Relaxed surfaces of Sb2Te3 (R-3m)

Miller indices refer to the conventional cell with roughly a = 4.2 Å, c = 29.6 Å. A slab's termination, or an adsorbate's site, needn't be the most stable one. Unless it was free, the lattice is the bulk crystal's, which may come from another functional.

A (0001) slab (4 Sb and 6 Te atoms), relaxed in LDA:
10
Lattice="4.2446 0 0 -2.1223 3.6759 0 0 0 31.4055" pbc="T T F"
Te 0 0 7.162
Sb 2.122 1.225 8.826
Te 0 2.451 10.777
Sb 0 0 12.708
Te 2.122 1.225 14.418
Te 0 2.451 16.988
Sb 0 0 18.697
Te 2.122 1.225 20.628
Sb 0 2.451 22.58
Te 0 0 24.244

A (0 1 -1 11) slab (12 Sb and 18 Te atoms), relaxed in LDA:
30
Lattice="4.2446 0 0 2.1223 16.6913 0 0 0 28.1089" pbc="T T F"
Te 4.246 3.658 7.265
Sb 2.124 5.682 8.048
Te 4.248 7.819 8.634
Te 2.123 0.566 9.333
Sb 2.125 10.094 9.675
Sb 4.247 2.532 9.871
Te 4.249 11.979 10.191
Te 2.124 4.754 10.747
Te 2.119 14.421 11.443
Sb 4.247 6.955 11.482
Sb 4.245 16.423 12.18
Te 2.129 8.916 12.28
Te 4.245 1.869 12.963
Te 4.241 11.398 13.698
Sb 2.123 4.033 13.939
Sb 2.122 13.39 14.17
Te 4.248 6.024 14.411
Te 4.244 15.554 15.146
Te 2.116 8.506 15.829
Sb 4.244 0.999 15.929
Sb 4.242 10.468 16.627
Te 2.126 3.002 16.666
Te 2.12 12.669 17.362
Te 4.24 5.444 17.918
Sb 4.242 14.89 18.238
Sb 2.119 7.328 18.434
Te 4.244 0.165 18.776
Te 4.242 9.603 19.474
Sb 2.12 11.74 20.061
Te 4.243 13.764 20.844

A (01-18) slab (12 Sb and 18 Te atoms), relaxed in LDA:
30
Lattice="4.2446 0 0 0 13.8932 0 0 0 28.9679" pbc="T T F"
Te 0 4.437 7.271
Sb 2.122 6.532 7.735
Te 0 8.754 7.969
Sb 2.122 11.125 8.649
Te 0 13.078 8.802
Te 2.122 1.693 9.742
Sb 0 3.73 10.03
Te 2.122 6.068 10.552
Sb 0 8.359 10.906
Te 2.122 10.415 11.423
Te 0 13.088 12.302
Sb 2.122 1.293 12.714
Te 0 3.525 13.176
Sb 2.122 5.803 13.813
Te 0 7.857 13.961
Te 2.122 10.481 15.007
Sb 0 12.534 15.155
Te 2.122 0.919 15.791
Sb 0 3.151 16.254
Te 2.122 5.249 16.666
Te 0 7.923 17.545
Sb 2.122 9.979 18.062
Te 0 12.27 18.416
Sb 2.122 0.715 18.937
Te 0 2.751 19.226
Te 2.122 5.26 20.166
Sb 0 7.213 20.319
Te 2.122 9.583 20.999
Sb 0 11.806 21.233
Te 2.122 0.007 21.697
